Relaxed structures from a DFT study of these cases:
- an O vacancy with added F near the interface of amorphous Al2O3 on amorphous InGaZnO4
- an O vacancy near the interface of amorphous Al2O3 on amorphous InGaZnO4

They can include metastable forms and reference structures, such as a clean host or a free molecule. Learned potentials proposed many of the starting structures, and made any amorphous part.

A periodic cell (Al52FGa20In20O157Zn20, charge +1), relaxed in r2SCAN:
270
Lattice="11 0 0 0 11 0 0 0 25.6374" pbc="T T T"
O 0.273 9.925 0.218
Ga 8.305 3.779 0.338
O 7.578 9.499 0.274
In 2.577 3.97 0.503
Zn 3.547 0.571 0.632
O 5.713 7.218 0.64
Zn 6.939 0.268 0.693
In 3.617 7.567 0.981
Ga 5.683 5.327 1.096
O 8.99 5.34 1.113
O 1.47 7.742 1.076
In 9.421 9.101 1.071
O 5.813 3.234 1.193
In 10.993 6.165 1.216
O 3.833 5.433 1.282
O 3.359 9.839 1.537
O 3.071 2.207 1.629
O 9.085 2.668 1.615
Zn 10.985 2.913 1.638
O 0.407 0.985 1.736
Zn 1.485 9.655 1.823
O 0.953 4.471 2.184
O 5.826 0.295 2.357
O 9.66 7.558 2.548
O 8.808 10.613 2.48
Ga 5.799 2.124 2.588
O 6.39 5.573 2.867
Zn 8.453 5.835 2.965
O 4.303 7.73 3.043
Ga 10.383 0.311 3.096
Ga 2.842 2.034 3.43
In 4.281 9.894 3.448
Zn 8.859 2.886 3.519
O 0.423 9.736 3.484
O 1.046 6.725 3.66
O 7.165 2.097 3.831
O 4.59 2.691 3.898
Zn 4.99 4.704 3.983
Ga 1.35 4.885 3.979
Ga 10.743 8.001 3.986
O 2.903 0.358 4.124
In 7.378 10.928 4.137
Zn 2.876 7.143 4.209
O 9.359 4.564 4.261
In 6.021 7.344 4.279
O 1.645 3.021 4.37
O 10.12 1.481 4.489
O 6.016 9.406 4.467
O 3.21 5.216 4.564
O 7.922 6.909 4.99
Zn 1.617 10.203 5.043
O 2.957 8.833 5.116
Ga 5.719 2.435 5.508
O 6.174 4.244 5.527
O 8.77 10.068 5.478
Zn 0.13 2.97 5.662
O 10.654 8.139 5.783
O 0.857 4.934 5.9
O 6.599 0.912 5.957
In 8.275 5.004 5.959
O 5.068 6.851 6.123
In 2.798 4.078 6.394
In 9.766 0.56 6.479
O 4.146 2.357 6.597
In 8.647 8.248 6.583
O 0.821 10.762 6.733
Zn 0.28 6.551 6.751
In 3.875 8.315 6.925
O 9.728 2.643 7.025
Zn 2.736 0.958 7.106
O 1.496 2.545 7.176
O 4.133 10.425 7.308
Zn 5.655 5.417 7.357
O 9.388 6.324 7.388
O 1.732 7.703 7.621
In 6.347 10.846 7.685
O 7.419 4.441 7.786
O 7.043 8.841 7.821
Ga 0.804 9.313 7.906
O 4.01 4.541 8.045
O 8.439 0.428 8.142
In 8.077 2.56 8.494
Ga 4.415 2.734 8.553
O 6.071 1.891 8.665
O 10.12 9.078 8.674
In 0.243 3.068 8.793
Zn 8.503 5.543 9.02
O 4.19 8.35 9.041
O 3.313 1.203 9.124
Ga 3.864 10.249 9.213
O 5.952 6.139 9.254
O 1.95 9.794 9.353
O 10.917 1.169 9.616
O 9.419 3.825 9.62
Zn 2.263 7.632 9.574
In 6.3 8.174 9.671
O 5.668 10.425 9.837
O 1.71 3.94 9.967
In 9.35 10.908 9.988
Zn 1.628 0.539 10.122
O 8.328 7.072 10.249
Ga 9.988 7.922 10.183
Ga 4.699 5.303 10.291
O 4.551 3.436 10.382
O 0.508 6.967 10.407
Zn 6.091 1.302 10.593
O 8.049 1.486 10.59
O 3.217 6.427 10.75
Ga 2.874 3.023 11.145
O 9.749 9.38 11.362
In 9.211 2.848 11.632
In 1.252 5.378 11.583
O 2.192 1.423 11.701
O 5.896 8.498 11.945
O 3.386 9.37 11.855
O 5.447 5.928 11.994
Zn 7.536 6.253 11.966
Ga 4.234 7.53 11.963
O 10.988 3.691 12.134
O 5.231 1.272 12.306
O 8.125 4.489 12.376
Zn 5.004 10.36 12.402
O 2.821 4.232 12.511
O 10.131 1.147 12.79
Ga 0.962 1.319 13.043
O 8.289 7.708 13.228
Ga 9.779 8.9 13.163
Ga 2.263 9.087 13.315
Zn 4.324 4.935 13.359
O 3.255 7.323 13.491
O 0.537 8.243 13.463
O 0.605 5.583 13.688
Ga 5.905 2.087 13.778
Ga 6.678 8.413 13.76
O 7.751 2.2 13.861
Al 0.045 3.96 13.873
O 1.503 10.763 13.867
O 5.858 3.931 14.126
Al 7.849 4.039 14.052
O 6.263 10.175 14.059
O 1.07 2.609 14.34
Al 0.611 6.957 14.712
O 9.473 9.872 14.67
In 9.307 1.008 14.759
O 9.541 3.831 14.809
O 7.522 5.529 15.018
O 3.068 9.214 15.117
O 5.678 7.566 15.155
O 4.103 5.636 15.34
Al 3.647 7.47 15.297
O 5.313 1.397 15.443
Al 5.823 5.369 15.649
Al 1.895 10.451 15.577
O 10.175 7.237 15.69
Al 6.227 10.876 15.672
O 1.972 6.726 15.77
O 3.066 3.332 15.952
Al 1.387 2.453 16.114
Al 2.499 5.011 16.133
Al 8.599 6.475 16.105
O 7.868 0.259 16.215
Al 9.774 8.956 16.223
O 2.314 0.951 16.334
O 10.547 1.83 16.363
O 8.074 8.196 16.434
O 0.489 9.685 16.366
Al 4.56 2.64 16.51
O 0.736 4.193 16.47
Al 9.864 3.539 16.648
O 5.729 3.937 16.812
O 5.544 9.732 16.81
Al 6.336 8.035 16.884
O 8.117 2.813 17.127
O 8.973 5.099 17.187
O 3.949 7.702 17.241
O 6.643 6.193 17.27
Al 7.293 4.308 17.569
Al 7.969 1.181 17.699
Al 4.161 9.347 17.816
O 2.617 5.196 17.903
O 2.661 10.19 17.88
O 4.268 1.887 18.116
Al 0.984 9.489 18.062
Al 2.698 1.022 18.209
O 1.484 2.367 18.187
Al 2.794 6.87 18.326
O 10.173 8.968 18.321
O 10.296 3.465 18.536
Al 1.131 4.292 18.479
O 6.528 0.643 18.555
O 1.388 7.88 18.602
O 6.309 8.175 18.725
O 9.297 0.931 18.805
Al 10.848 1.819 18.863
O 0.105 5.699 18.901
Al 7.178 6.623 19.093
Al 9.434 4.994 19.187
O 8.9 6.793 19.209
Al 10.632 7.367 19.169
F 8.068 9.817 19.158
O 0.473 10.877 19.155
O 7.465 4.693 19.295
Al 5.359 1.607 19.484
Al 9.691 10.339 19.484
O 4.584 9.528 19.565
Al 6.393 10.04 19.64
O 3.643 6.778 19.88
O 2.972 0.696 20.097
O 1.897 4.272 20.284
O 6.059 2.873 20.502
O 6.105 6.364 20.498
Al 5.129 7.838 20.45
O 0.448 1.881 20.569
Al 1.312 0.255 20.701
O 5.695 0.445 20.82
Al 6.163 4.638 20.884
O 9.715 4.698 20.944
O 10.853 7.488 20.948
O 1.987 9.54 20.938
Al 2.999 5.531 20.963
O 6.729 9.026 21.125
Al 3.718 10.184 21.064
O 9.51 10.371 21.293
Al 1.322 3.083 21.45
O 4.346 4.559 21.641
Al 1.308 8.137 21.747
Al 10.989 5.765 21.75
O 4.173 8.511 21.832
Al 6.647 1.715 21.862
O 1.809 6.413 21.973
Al 7.932 9.773 22.126
O 8.294 2.397 22.271
Al 8.854 4.228 22.435
O 7.17 4.835 22.389
O 0.947 0.281 22.462
O 2.631 2.425 22.507
O 0.498 4.081 22.623
O 3.878 10.956 22.759
Al 4.099 3.343 22.921
O 7.078 0.172 22.966
Al 10.482 10.254 22.952
O 5.587 2.389 23.13
O 9.791 5.942 23.096
Al 2.413 0.804 23.272
O 0.605 8.798 23.27
O 9.028 9.074 23.309
Al 4.23 8.005 23.511
O 4.996 6.472 23.594
Al 5.407 10.882 23.709
Al 6.534 5.768 23.761
Al 8.716 1.779 23.896
Al 9.28 7.41 23.88
O 10.011 0.595 24.205
O 9.34 3.579 24.218
O 5.451 9.172 24.204
Al 0.125 3.993 24.329
O 7.584 7.109 24.27
O 2.844 8.144 24.6
O 4.044 3.48 24.68
O 2.114 0.54 24.934
Al 5.708 2.679 25.042
Al 1.056 8.4 24.996
O 6.666 4.605 25.13
O 5.221 0.827 25.22
O 7.504 1.997 25.188
O 1.02 5.197 25.22
Al 6.592 8.254 25.201
O 0.598 2.616 25.337
O 10.298 7.621 25.312
Al 0.436 0.777 25.523

A periodic cell (Al52FGa20In20O157Zn20, charge +1), relaxed in HSE06:
270
Lattice="11 0 0 0 11 0 0 0 25.6374" pbc="T T T"
O 7.583 9.468 0.204
O 0.267 9.898 0.205
Ga 8.297 3.76 0.303
In 2.581 3.952 0.484
O 5.673 7.197 0.587
Zn 6.926 0.233 0.665
Zn 3.549 0.551 0.678
In 9.409 9.072 1.048
Ga 5.678 5.315 1.06
O 8.964 5.336 1.066
In 3.57 7.525 1.055
O 1.395 7.703 1.093
O 5.836 3.233 1.166
In 10.952 6.125 1.16
O 3.829 5.405 1.262
O 3.056 2.217 1.634
O 9.084 2.687 1.601
Zn 10.993 2.877 1.608
O 3.338 9.807 1.573
O 0.386 0.945 1.713
Zn 1.459 9.643 1.811
O 0.919 4.465 2.178
O 5.804 0.293 2.311
O 9.66 7.53 2.51
O 8.799 10.568 2.462
Ga 5.81 2.114 2.562
O 6.369 5.58 2.838
Zn 8.431 5.803 2.93
Ga 10.366 0.284 3.077
O 4.291 7.702 3.059
Ga 2.846 2.024 3.435
Zn 8.859 2.858 3.513
O 0.407 9.717 3.477
In 4.261 9.878 3.461
O 1.065 6.709 3.685
O 7.168 2.052 3.802
O 4.602 2.666 3.876
Ga 10.749 7.968 3.945
Zn 4.997 4.678 3.974
Ga 1.352 4.868 3.965
O 2.895 0.346 4.117
In 7.374 10.913 4.122
O 9.302 4.554 4.25
Zn 2.882 7.112 4.257
In 6.006 7.335 4.282
O 1.639 3.006 4.364
O 6.021 9.392 4.397
O 10.116 1.451 4.472
O 3.213 5.18 4.561
O 7.887 6.902 4.985
Zn 1.602 10.178 5.033
O 2.964 8.826 5.119
Ga 5.7 2.411 5.503
O 6.173 4.212 5.514
O 8.743 10.072 5.484
Zn 0.139 2.96 5.681
O 10.62 8.115 5.735
O 6.573 0.884 5.932
O 0.861 4.921 5.887
In 8.245 5.009 5.943
O 5.053 6.848 6.119
In 2.79 4.052 6.383
In 9.766 0.54 6.47
In 8.639 8.229 6.542
O 4.139 2.336 6.585
Zn 0.275 6.552 6.723
O 0.814 10.74 6.728
In 3.861 8.305 6.927
O 9.74 2.599 7.03
Zn 2.745 0.953 7.118
O 1.498 2.546 7.197
O 4.151 10.403 7.29
Zn 5.638 5.407 7.375
O 9.38 6.32 7.358
O 1.722 7.712 7.621
In 6.376 10.823 7.659
O 7.431 4.437 7.772
O 7.065 8.821 7.799
Ga 0.82 9.327 7.938
O 4 4.509 8.007
O 8.447 0.423 8.139
In 8.092 2.557 8.488
O 6.09 1.89 8.648
Ga 4.426 2.729 8.554
O 10.147 9.085 8.703
In 0.249 3.029 8.823
Zn 8.546 5.527 9.002
O 4.2 8.333 9.019
O 3.346 1.182 9.122
Ga 3.892 10.232 9.181
O 5.937 6.122 9.276
O 1.987 9.791 9.358
O 10.97 1.123 9.606
O 9.426 3.795 9.622
Zn 2.268 7.616 9.583
In 6.301 8.15 9.634
O 5.705 10.378 9.78
O 1.683 3.928 10.002
In 9.383 10.909 9.972
Zn 1.683 0.529 10.16
O 8.341 7.059 10.241
Ga 9.995 7.921 10.196
O 4.534 3.449 10.371
Ga 4.716 5.306 10.361
O 0.507 6.956 10.431
Zn 6.145 1.232 10.541
O 8.095 1.476 10.586
O 3.234 6.439 10.771
Ga 2.879 3.047 11.171
O 9.744 9.386 11.36
In 1.233 5.359 11.602
O 2.191 1.454 11.732
In 9.179 2.842 11.695
O 3.387 9.36 11.867
O 5.454 5.933 12.034
Zn 7.555 6.263 11.975
Ga 4.237 7.52 11.997
O 5.902 8.484 11.965
O 5.28 1.205 12.235
O 10.946 3.705 12.174
O 8.14 4.51 12.427
Zn 5.009 10.323 12.403
O 2.847 4.275 12.513
O 10.139 1.152 12.839
Ga 0.961 1.33 13.076
O 8.306 7.736 13.243
Ga 9.794 8.93 13.159
Ga 2.281 9.105 13.336
Zn 4.369 4.895 13.434
O 3.271 7.365 13.533
O 0.55 8.263 13.461
Ga 5.954 2.026 13.689
O 0.602 5.585 13.69
O 7.799 2.188 13.837
Ga 6.694 8.424 13.775
Al 10.993 3.982 13.915
O 1.522 10.772 13.886
O 5.873 3.825 14.028
Al 7.76 4.05 14.086
O 6.249 10.171 14.082
O 1.01 2.622 14.369
Al 0.654 6.966 14.687
O 9.509 9.912 14.666
In 9.301 1.029 14.808
O 9.488 3.863 14.869
O 7.47 5.571 15.058
O 3.083 9.239 15.142
O 5.733 7.61 15.238
Al 3.642 7.51 15.34
O 5.323 1.442 15.372
O 4.139 5.698 15.363
Al 1.915 10.47 15.599
O 10.228 7.228 15.669
Al 6.175 10.917 15.671
Al 5.838 5.707 15.842
O 1.985 6.749 15.776
O 3.085 3.395 15.882
Al 1.408 2.514 16.119
Al 2.509 5.048 16.14
Al 8.658 6.475 16.053
O 7.809 0.288 16.237
Al 9.837 8.955 16.166
O 2.301 0.997 16.293
Al 4.642 2.777 16.39
O 0.726 4.23 16.448
O 8.175 8.215 16.351
O 0.5 9.682 16.377
O 10.536 1.848 16.454
Al 9.843 3.558 16.687
O 5.765 4.113 16.771
O 5.512 9.755 16.814
Al 6.512 8.22 16.937
O 8.069 2.796 17.221
O 8.923 5.129 17.213
O 3.934 7.695 17.306
O 6.625 6.401 17.389
Al 7.291 4.311 17.62
Al 7.872 1.152 17.764
Al 4.156 9.335 17.846
O 2.703 10.237 17.829
O 4.387 1.958 17.929
O 2.608 5.21 17.907
Al 2.787 1.106 18.109
O 1.539 2.441 18.136
Al 1.016 9.555 18.065
Al 2.744 6.877 18.357
O 10.105 8.998 18.402
O 10.297 3.467 18.534
Al 1.12 4.3 18.476
O 1.369 7.938 18.579
O 6.5 0.487 18.668
Al 10.871 1.775 18.709
O 6.785 8.514 18.717
O 9.245 0.856 18.802
O 0.095 5.728 18.838
O 0.541 0.008 18.976
Al 7.206 6.776 19.14
Al 9.451 5.02 19.217
Al 10.672 7.392 19.237
O 7.453 4.722 19.332
O 8.932 6.802 19.357
Al 5.159 1.49 19.497
Al 9.742 10.342 19.511
O 4.557 9.334 19.629
Al 6.347 9.946 19.764
O 3.412 0.854 19.869
O 3.471 6.76 19.966
O 1.837 4.259 20.29
O 5.959 6.388 20.352
F 8.081 10.136 20.445
O 0.458 1.867 20.491
O 6.002 2.793 20.459
Al 4.861 7.752 20.733
Al 0.898 0.157 20.812
Al 6.153 4.619 20.778
O 5.66 0.33 20.894
O 9.775 4.687 20.942
O 2.02 9.756 20.859
Al 2.938 5.454 21.016
O 0.095 7.462 20.965
Al 3.72 10.411 20.959
O 10.338 10.343 21.146
Al 1.3 3.03 21.437
O 6.304 8.798 21.353
O 4.361 4.542 21.607
Al 6.617 1.687 21.819
Al 0.065 5.768 21.789
Al 1.633 8.157 21.755
O 3.663 8.351 21.971
O 1.844 6.304 22.121
O 8.27 2.347 22.25
Al 7.564 9.585 22.235
O 7.176 4.845 22.297
Al 8.868 4.211 22.392
O 2.667 2.437 22.472
O 0.967 0.407 22.592
O 0.473 4.002 22.625
O 3.861 10.962 22.736
Al 4.127 3.339 22.891
Al 10.571 10.208 22.931
O 7.027 0.107 22.995
O 9.036 9.045 23.009
O 5.589 2.353 23.119
O 9.787 5.928 23.068
Al 2.45 0.853 23.309
O 0.729 8.806 23.263
O 5.035 6.492 23.496
Al 4.157 7.958 23.604
Al 6.556 5.762 23.691
Al 5.351 10.895 23.709
Al 9.282 7.425 23.775
Al 8.71 1.743 23.875
O 9.963 0.515 24.197
O 9.32 3.55 24.186
O 7.573 7.157 24.17
O 5.418 9.16 24.164
Al 0.109 3.929 24.314
O 4.052 3.474 24.654
O 2.845 8.082 24.736
O 2.149 0.536 24.968
Al 5.709 2.661 25.02
Al 1.046 8.377 25.002
O 6.668 4.616 25.081
O 5.199 0.82 25.219
O 7.497 1.977 25.166
O 0.997 5.127 25.217
O 10.261 7.647 25.23
Al 6.561 8.231 25.169
O 0.566 2.558 25.311
Al 0.436 0.734 25.492

A periodic cell (Al52FGa20In20O157Zn20, charge +1), relaxed in HSE06:
270
Lattice="11 0 0 0 11 0 0 0 25.6374" pbc="T T T"
O 7.584 9.48 0.238
O 0.258 9.906 0.199
Ga 8.333 3.754 0.267
In 2.571 3.972 0.462
O 5.651 7.253 0.57
Zn 6.867 0.221 0.678
Zn 3.506 0.574 0.672
O 8.949 5.344 1.043
In 3.568 7.57 1.032
O 1.423 7.709 1.028
Ga 5.667 5.345 1.065
In 10.95 6.135 1.128
In 9.419 9.081 1.063
O 5.796 3.269 1.214
O 3.817 5.445 1.202
O 3.034 2.246 1.625
O 9.093 2.694 1.595
Zn 0.004 2.881 1.603
O 3.336 9.831 1.576
O 0.376 0.944 1.704
Zn 1.457 9.669 1.8
O 0.917 4.484 2.159
O 5.796 0.304 2.334
O 9.674 7.523 2.505
O 8.804 10.562 2.484
Ga 5.818 2.123 2.587
O 6.363 5.612 2.831
Zn 8.434 5.8 2.914
O 4.298 7.721 3.045
Ga 10.37 0.291 3.083
Ga 2.843 2.04 3.431
Zn 8.87 2.864 3.506
O 0.413 9.717 3.468
In 4.259 9.893 3.469
O 1.086 6.726 3.658
O 7.183 2.056 3.81
O 4.599 2.671 3.888
Ga 1.357 4.884 3.95
Ga 10.758 7.967 3.942
Zn 5.01 4.686 3.984
O 2.882 0.358 4.106
In 7.383 10.919 4.141
O 9.299 4.565 4.241
Zn 2.899 7.122 4.249
O 1.629 3.022 4.347
In 6.008 7.353 4.286
O 6.019 9.406 4.407
O 10.122 1.457 4.476
O 3.219 5.185 4.548
O 7.886 6.912 4.994
Zn 1.601 10.181 5.033
O 2.97 8.835 5.116
Ga 5.696 2.417 5.52
O 6.18 4.215 5.512
O 8.75 10.08 5.502
Zn 0.14 2.974 5.678
O 10.625 8.116 5.729
O 6.571 0.891 5.941
O 0.867 4.938 5.872
In 8.252 5.017 5.943
O 5.047 6.851 6.113
In 2.791 4.066 6.381
In 9.775 0.55 6.483
O 4.133 2.344 6.589
In 8.646 8.234 6.553
Zn 0.282 6.56 6.727
O 0.821 10.744 6.732
In 3.863 8.313 6.929
O 9.74 2.61 7.028
Zn 2.739 0.96 7.123
O 1.496 2.56 7.19
O 4.152 10.409 7.292
Zn 5.643 5.418 7.379
O 9.389 6.324 7.359
O 1.725 7.719 7.623
In 6.381 10.828 7.67
O 7.436 4.444 7.771
O 7.069 8.825 7.809
Ga 0.824 9.333 7.949
O 4.004 4.516 8.003
O 8.451 0.43 8.146
In 8.094 2.563 8.493
Ga 4.424 2.735 8.557
O 6.091 1.899 8.652
O 10.151 9.086 8.712
In 0.251 3.034 8.825
Zn 8.553 5.531 9.005
O 4.204 8.338 9.019
O 3.342 1.188 9.119
Ga 3.894 10.238 9.183
O 5.942 6.126 9.274
O 1.992 9.794 9.365
O 10.97 1.121 9.593
O 9.43 3.796 9.625
Zn 2.276 7.616 9.588
In 6.305 8.153 9.647
O 5.705 10.389 9.783
O 1.684 3.933 10.002
In 9.385 10.908 9.983
Zn 1.68 0.532 10.162
O 8.35 7.058 10.245
Ga 10.001 7.924 10.212
O 4.532 3.451 10.371
Ga 4.723 5.307 10.361
O 0.515 6.957 10.437
Zn 6.145 1.241 10.553
O 8.097 1.476 10.591
O 3.242 6.436 10.768
Ga 2.875 3.049 11.171
O 9.753 9.388 11.376
In 1.232 5.361 11.614
O 2.191 1.454 11.731
In 9.191 2.831 11.701
O 3.394 9.348 11.871
O 5.464 5.928 12.031
Zn 7.568 6.254 11.98
Ga 4.244 7.516 11.996
O 5.909 8.48 11.952
O 5.275 1.21 12.245
O 10.962 3.69 12.178
O 8.154 4.5 12.422
Zn 5.007 10.323 12.413
O 2.844 4.272 12.515
O 10.144 1.141 12.847
Ga 0.969 1.318 13.082
O 8.312 7.732 13.241
Ga 9.8 8.927 13.182
Ga 2.284 9.082 13.337
Zn 4.365 4.897 13.428
O 3.276 7.337 13.528
O 0.552 8.247 13.472
Ga 5.947 2.032 13.703
O 0.595 5.576 13.702
O 7.794 2.175 13.836
Ga 6.699 8.412 13.771
Al 0.009 3.963 13.922
O 1.539 10.76 13.879
O 5.882 3.837 14.025
Al 7.779 4.033 14.08
O 6.256 10.161 14.07
O 1.031 2.607 14.376
Al 0.647 6.954 14.707
O 9.521 9.897 14.699
In 9.301 1.016 14.818
O 9.501 3.824 14.865
O 7.492 5.549 15.047
O 3.099 9.22 15.128
O 5.73 7.575 15.214
Al 3.649 7.49 15.339
O 5.316 1.425 15.377
O 4.136 5.673 15.365
Al 1.934 10.453 15.59
O 10.226 7.211 15.697
Al 6.18 10.902 15.663
Al 5.844 5.64 15.804
O 1.99 6.733 15.781
O 3.087 3.372 15.901
Al 1.419 2.489 16.132
Al 2.514 5.03 16.15
Al 8.648 6.463 16.074
O 7.806 0.283 16.234
Al 9.844 8.939 16.218
O 2.308 0.968 16.315
Al 4.627 2.734 16.424
O 8.159 8.2 16.355
O 0.538 9.651 16.363
O 10.556 1.831 16.459
O 0.737 4.21 16.459
Al 9.848 3.535 16.689
O 5.762 4.065 16.762
O 5.515 9.732 16.783
Al 6.482 8.174 16.909
O 8.074 2.779 17.217
O 8.934 5.098 17.207
O 3.948 7.683 17.31
O 6.642 6.336 17.352
Al 7.288 4.294 17.607
Al 7.86 1.136 17.768
O 2.614 5.199 17.918
Al 4.2 9.322 17.866
O 2.729 10.204 17.852
O 4.366 1.929 17.968
Al 2.781 1.062 18.145
Al 1.04 9.532 18.054
O 1.549 2.417 18.156
O 10.119 8.979 18.322
Al 2.76 6.867 18.365
O 10.304 3.449 18.537
Al 1.125 4.282 18.477
O 1.373 7.915 18.598
O 6.478 0.472 18.66
Al 10.871 1.753 18.693
O 6.669 8.432 18.692
O 9.263 0.852 18.767
O 0.098 5.704 18.852
O 0.548 10.982 18.972
Al 7.193 6.741 19.113
Al 9.444 4.997 19.201
Al 10.654 7.371 19.196
O 7.448 4.698 19.323
O 8.921 6.784 19.288
Al 5.153 1.431 19.524
Al 9.714 10.309 19.467
O 4.578 9.341 19.646
Al 6.409 9.911 19.797
O 3.438 0.773 19.922
O 3.498 6.75 19.976
F 8.131 9.985 20.131
O 1.846 4.253 20.301
O 5.975 2.798 20.448
O 5.971 6.36 20.355
O 0.446 1.849 20.491
Al 4.908 7.753 20.698
Al 0.837 0.133 20.817
Al 6.152 4.609 20.77
O 5.789 0.326 20.946
O 9.735 4.689 20.941
O 0.006 7.446 20.944
O 1.935 9.705 20.866
Al 2.939 5.457 21.03
Al 3.647 10.271 20.996
O 10.282 10.326 21.128
O 6.364 8.783 21.341
Al 1.281 3.022 21.428
O 4.351 4.529 21.649
Al 6.678 1.707 21.736
Al 1.494 8.146 21.731
Al 0.027 5.754 21.765
O 3.736 8.46 21.909
O 1.816 6.344 22.089
O 8.265 2.389 22.225
O 7.138 4.827 22.318
Al 8.848 4.213 22.409
O 2.626 2.408 22.478
O 0.908 0.365 22.601
O 0.462 4.013 22.608
Al 7.249 9.445 22.678
O 3.83 10.951 22.747
Al 4.108 3.272 22.868
Al 10.457 10.196 22.912
O 7.16 0.22 23.085
O 5.521 2.165 23.082
O 9.777 5.929 23.069
O 8.937 9.055 23.083
Al 2.393 0.819 23.297
O 0.636 8.775 23.253
O 5.047 6.615 23.47
Al 4.219 8.113 23.543
Al 5.369 0.243 23.602
Al 6.516 5.78 23.686
Al 8.565 1.615 23.822
Al 9.294 7.43 23.781
O 5.704 9.268 23.939
O 9.909 0.505 24.202
O 9.293 3.557 24.179
O 7.572 7.153 24.178
Al 0.079 3.922 24.295
O 4.07 3.471 24.624
O 2.916 8.262 24.694
O 2.114 0.54 24.964
Al 1.06 8.424 24.979
Al 5.694 2.717 25.101
O 6.608 4.631 25.08
O 7.454 2.026 25.175
O 0.988 5.122 25.188
O 10.255 7.652 25.248
Al 6.592 8.243 25.184
O 5.178 0.857 25.26
O 0.547 2.561 25.299
Al 0.393 0.743 25.473
